Relaxed structures: P4/mmm CoPt(100) on R-3 SbI3(01-12)

6 cells of CoPt(100) on 1 of SbI3(01-12), with [001] along [2-1-10]; the film is strained by +1.5% and +0.1% in the plane and −0.9% along its normal. The learned potential PET-MAD placed the film on the substrate, for up to three pairs of terminations. DFT then relaxed up to 6 Å on each side of the interface, with the rest of the substrate held and the rest of the film rigid, and the same atoms of each slab alone.

The interface (30 Co, 24 I, 30 Pt and 8 Sb atoms), relaxed in r2SCAN+rVV10:
92
Lattice="7.4315 0 0 0 8.1366 0 0 0 48" pbc="T T F"
I 2.566 1.268 7.136
I 1.199 5.223 7.215
Sb 0.169 7.597 8.157
I 6.172 2.467 8.966
I 5.007 6.396 9.001
Sb 3.89 1.032 9.787
I 2.508 3.516 10.771
I 1.173 7.474 10.758
I 6.195 4.684 12.621
I 4.919 0.529 12.652
Sb 3.716 3.129 13.537
I 2.44 5.783 14.392
I 1.276 1.659 14.472
Sb 0 4.312 15.328
I 4.952 2.758 16.243
I 6.228 6.912 16.212
I 1.203 3.923 18.121
I 2.479 8.077 18.09
Sb 0 6.523 19.005
I 6.156 1.04 19.861
I 4.992 5.052 19.941
Sb 3.716 7.706 20.796
I 2.512 2.169 21.681
I 1.237 6.151 21.712
I 4.917 7.356 23.544
I 5.972 3.169 24.063
Sb 3.556 1.95 24.462
I 2.118 4.403 24.777
I 7.254 0.741 27.197
I 3.517 7.041 27.185
I 7.14 4.953 27.42
Sb 3.523 2.765 27.62
Co 1.673 1.249 29.033
Co 5.361 1.196 29.048
Co 5.406 6.648 29.012
Co 1.624 6.676 29.013
Co 5.369 3.891 29.057
Co 1.655 3.965 29.055
Pt 3.516 5.244 30.244
Pt 3.511 7.943 30.249
Pt 3.512 2.522 30.296
Pt 7.232 2.542 30.285
Pt 7.218 5.247 30.278
Pt 7.23 7.979 30.256
Co 1.661 1.194 31.631
Co 5.364 1.189 31.626
Co 1.659 3.9 31.647
Co 5.375 3.894 31.638
Co 1.655 6.617 31.626
Co 5.367 6.602 31.62
Pt 3.515 2.557 32.942
Pt 7.23 2.552 32.929
Pt 3.515 5.272 32.914
Pt 7.228 5.27 32.911
Pt 3.513 7.982 32.915
Pt 7.226 7.987 32.913
Co 1.656 1.198 34.259
Co 5.371 1.198 34.259
Co 1.656 3.91 34.259
Co 5.371 3.91 34.259
Co 1.656 6.622 34.259
Co 5.371 6.622 34.259
Pt 3.514 2.554 35.583
Pt 7.229 2.554 35.583
Pt 3.514 5.266 35.583
Pt 7.229 5.266 35.583
Pt 3.514 7.978 35.583
Pt 7.229 7.978 35.583
Co 1.656 1.198 36.907
Co 5.371 1.198 36.907
Co 1.656 3.91 36.907
Co 5.371 3.91 36.907
Co 1.656 6.622 36.907
Co 5.371 6.622 36.907
Pt 3.514 2.554 38.231
Pt 7.229 2.554 38.231
Pt 3.514 5.266 38.231
Pt 7.229 5.266 38.231
Pt 3.514 7.978 38.231
Pt 7.229 7.978 38.231
Co 1.656 1.198 39.555
Co 5.371 1.198 39.555
Co 1.656 3.91 39.555
Co 5.371 3.91 39.555
Co 1.656 6.622 39.555
Co 5.371 6.622 39.555
Pt 3.514 2.554 40.879
Pt 7.229 2.554 40.879
Pt 3.514 5.266 40.879
Pt 7.229 5.266 40.879
Pt 3.514 7.978 40.879
Pt 7.229 7.978 40.879

The slab of R-3 SbI3(01-12) alone (24 I and 8 Sb atoms), relaxed in r2SCAN+rVV10:
32
Lattice="7.4315 0 0 0 8.1366 0 0 0 33.6" pbc="T T F"
I 2.566 1.268 6.767
I 1.199 5.223 6.846
Sb 0.169 7.597 7.788
I 6.172 2.467 8.598
I 5.007 6.396 8.633
Sb 3.89 1.032 9.418
I 2.508 3.516 10.402
I 1.173 7.474 10.389
I 4.919 0.529 12.284
I 6.195 4.684 12.253
Sb 3.716 3.129 13.168
I 2.44 5.783 14.024
I 1.276 1.659 14.104
Sb 0 4.312 14.959
I 6.228 6.912 15.844
I 4.952 2.758 15.875
I 2.479 8.077 17.721
I 1.203 3.923 17.752
Sb 0 6.523 18.637
I 6.156 1.04 19.492
I 4.992 5.052 19.572
Sb 3.716 7.706 20.427
I 2.512 2.169 21.312
I 1.237 6.151 21.343
I 6.261 3.37 23.213
I 4.937 7.326 23.192
Sb 3.55 1.669 24.175
I 1.275 0.231 25.005
I 2.422 4.444 24.96
Sb 7.27 3.24 25.809
I 4.865 1.445 26.833
I 6.238 5.619 26.752

The strained slab of P4/mmm CoPt(100) alone (30 Co and 30 Pt atoms), relaxed in r2SCAN+rVV10:
60
Lattice="7.4315 0 0 0 8.1366 0 0 0 25.6" pbc="T T F"
Co 1.654 1.196 7.083
Co 5.37 1.196 7.083
Co 1.654 3.908 7.083
Co 5.37 3.908 7.083
Co 1.654 6.621 7.083
Co 5.37 6.621 7.083
Pt 3.512 2.548 8.093
Pt 7.228 2.548 8.093
Pt 3.512 5.26 8.093
Pt 7.228 5.26 8.093
Pt 3.512 7.972 8.093
Pt 7.228 7.972 8.093
Co 1.654 1.21 9.535
Co 5.37 1.21 9.535
Co 1.654 3.922 9.535
Co 5.37 3.922 9.535
Co 1.654 6.634 9.535
Co 5.37 6.634 9.535
Pt 3.512 2.563 10.815
Pt 7.228 2.563 10.815
Pt 3.512 5.275 10.815
Pt 7.228 5.275 10.815
Pt 3.512 7.987 10.815
Pt 7.228 7.987 10.815
Co 1.654 1.204 12.138
Co 5.37 1.204 12.138
Co 1.654 3.916 12.138
Co 5.37 3.916 12.138
Co 1.654 6.628 12.138
Co 5.37 6.628 12.138
Pt 3.512 2.56 13.462
Pt 7.228 2.56 13.462
Pt 3.512 5.272 13.462
Pt 7.228 5.272 13.462
Pt 3.512 7.984 13.462
Pt 7.228 7.984 13.462
Co 1.654 1.204 14.786
Co 5.37 1.204 14.786
Co 1.654 3.916 14.786
Co 5.37 3.916 14.786
Co 1.654 6.628 14.786
Co 5.37 6.628 14.786
Pt 3.512 2.56 16.11
Pt 7.228 2.56 16.11
Pt 3.512 5.272 16.11
Pt 7.228 5.272 16.11
Pt 3.512 7.984 16.11
Pt 7.228 7.984 16.11
Co 1.654 1.204 17.434
Co 5.37 1.204 17.434
Co 1.654 3.916 17.434
Co 5.37 3.916 17.434
Co 1.654 6.628 17.434
Co 5.37 6.628 17.434
Pt 3.512 2.56 18.758
Pt 7.228 2.56 18.758
Pt 3.512 5.272 18.758
Pt 7.228 5.272 18.758
Pt 3.512 7.984 18.758
Pt 7.228 7.984 18.758

The interface (30 Co, 24 I, 30 Pt and 8 Sb atoms), relaxed in r2SCAN+rVV10:
92
Lattice="7.4315 0 0 0 8.1366 0 0 0 48" pbc="T T F"
I 2.566 1.268 7.075
I 1.199 5.223 7.154
Sb 0.169 7.597 8.097
I 6.172 2.467 8.906
I 5.007 6.396 8.941
Sb 3.89 1.032 9.726
I 2.508 3.516 10.71
I 1.173 7.474 10.697
I 4.919 0.529 12.592
I 6.195 4.684 12.561
Sb 3.716 3.129 13.476
I 2.44 5.783 14.332
I 1.276 1.659 14.412
Sb 0 4.312 15.267
I 4.952 2.758 16.183
I 6.228 6.912 16.152
I 2.479 8.077 18.029
I 1.203 3.923 18.06
Sb 0 6.523 18.945
I 6.156 1.04 19.8
I 4.992 5.052 19.88
Sb 3.716 7.706 20.736
I 2.512 2.169 21.62
I 1.237 6.151 21.651
I 6.168 3.316 23.482
I 4.972 7.429 23.53
Sb 3.887 1.841 24.303
I 1.298 0.237 25.073
I 3.268 5.125 26.64
I 6.947 5.274 26.707
I 5.039 0.766 26.999
Sb 1.33 2.131 27.651
Pt 3.159 3.743 28.943
Pt 6.951 3.754 28.931
Pt 3.259 0.969 29.037
Pt 3.238 6.415 29.013
Pt 6.88 6.442 29.04
Pt 6.854 0.989 29.051
Co 1.34 5.104 30.346
Co 1.341 7.774 30.316
Co 1.341 2.336 30.374
Co 5.052 2.415 30.355
Co 5.054 5.091 30.365
Co 5.05 7.759 30.418
Pt 3.19 3.713 31.629
Pt 6.916 3.717 31.626
Pt 3.186 1.017 31.684
Pt 6.911 1.021 31.69
Pt 3.184 6.456 31.665
Pt 6.922 6.461 31.676
Co 1.337 2.39 33.043
Co 5.051 2.38 33.03
Co 1.336 5.073 32.979
Co 5.051 5.087 32.984
Co 1.337 7.793 33.029
Co 5.051 7.797 33.048
Pt 3.193 1.018 34.327
Pt 6.909 1.018 34.327
Pt 3.193 3.73 34.327
Pt 6.909 3.73 34.327
Pt 3.193 6.442 34.327
Pt 6.909 6.442 34.327
Co 1.336 2.374 35.651
Co 5.051 2.374 35.651
Co 1.336 5.086 35.651
Co 5.051 5.086 35.651
Co 1.336 7.798 35.651
Co 5.051 7.798 35.651
Pt 3.193 1.018 36.975
Pt 6.909 1.018 36.975
Pt 3.193 3.73 36.975
Pt 6.909 3.73 36.975
Pt 3.193 6.442 36.975
Pt 6.909 6.442 36.975
Co 1.336 2.374 38.299
Co 5.051 2.374 38.299
Co 1.336 5.086 38.299
Co 5.051 5.086 38.299
Co 1.336 7.798 38.299
Co 5.051 7.798 38.299
Pt 3.193 1.018 39.623
Pt 6.909 1.018 39.623
Pt 3.193 3.73 39.623
Pt 6.909 3.73 39.623
Pt 3.193 6.442 39.623
Pt 6.909 6.442 39.623
Co 1.336 2.374 40.947
Co 5.051 2.374 40.947
Co 1.336 5.086 40.947
Co 5.051 5.086 40.947
Co 1.336 7.798 40.947
Co 5.051 7.798 40.947

The strained slab of P4/mmm CoPt(100) alone (30 Co and 30 Pt atoms), relaxed in r2SCAN+rVV10:
60
Lattice="7.4315 0 0 0 8.1366 0 0 0 25.6" pbc="T T F"
Pt 3.193 1.018 6.86
Pt 6.909 1.018 6.86
Pt 3.193 3.73 6.86
Pt 6.909 3.73 6.86
Pt 3.193 6.442 6.86
Pt 6.909 6.442 6.86
Co 1.335 2.372 8.146
Co 5.051 2.372 8.146
Co 1.335 5.085 8.146
Co 5.051 5.085 8.146
Co 1.335 7.797 8.146
Co 5.051 7.797 8.146
Pt 3.193 1.015 9.494
Pt 6.909 1.015 9.494
Pt 3.193 3.728 9.494
Pt 6.909 3.728 9.494
Pt 3.193 6.44 9.494
Pt 6.909 6.44 9.494
Co 1.335 2.371 10.846
Co 5.051 2.371 10.846
Co 1.335 5.083 10.846
Co 5.051 5.083 10.846
Co 1.335 7.796 10.846
Co 5.051 7.796 10.846
Pt 3.193 1.016 12.138
Pt 6.909 1.016 12.138
Pt 3.193 3.728 12.138
Pt 6.909 3.728 12.138
Pt 3.193 6.44 12.138
Pt 6.909 6.44 12.138
Co 1.335 2.372 13.462
Co 5.051 2.372 13.462
Co 1.335 5.084 13.462
Co 5.051 5.084 13.462
Co 1.335 7.796 13.462
Co 5.051 7.796 13.462
Pt 3.193 1.016 14.786
Pt 6.909 1.016 14.786
Pt 3.193 3.728 14.786
Pt 6.909 3.728 14.786
Pt 3.193 6.44 14.786
Pt 6.909 6.44 14.786
Co 1.335 2.372 16.11
Co 5.051 2.372 16.11
Co 1.335 5.084 16.11
Co 5.051 5.084 16.11
Co 1.335 7.796 16.11
Co 5.051 7.796 16.11
Pt 3.193 1.016 17.434
Pt 6.909 1.016 17.434
Pt 3.193 3.728 17.434
Pt 6.909 3.728 17.434
Pt 3.193 6.44 17.434
Pt 6.909 6.44 17.434
Co 1.335 2.372 18.758
Co 5.051 2.372 18.758
Co 1.335 5.084 18.758
Co 5.051 5.084 18.758
Co 1.335 7.796 18.758
Co 5.051 7.796 18.758
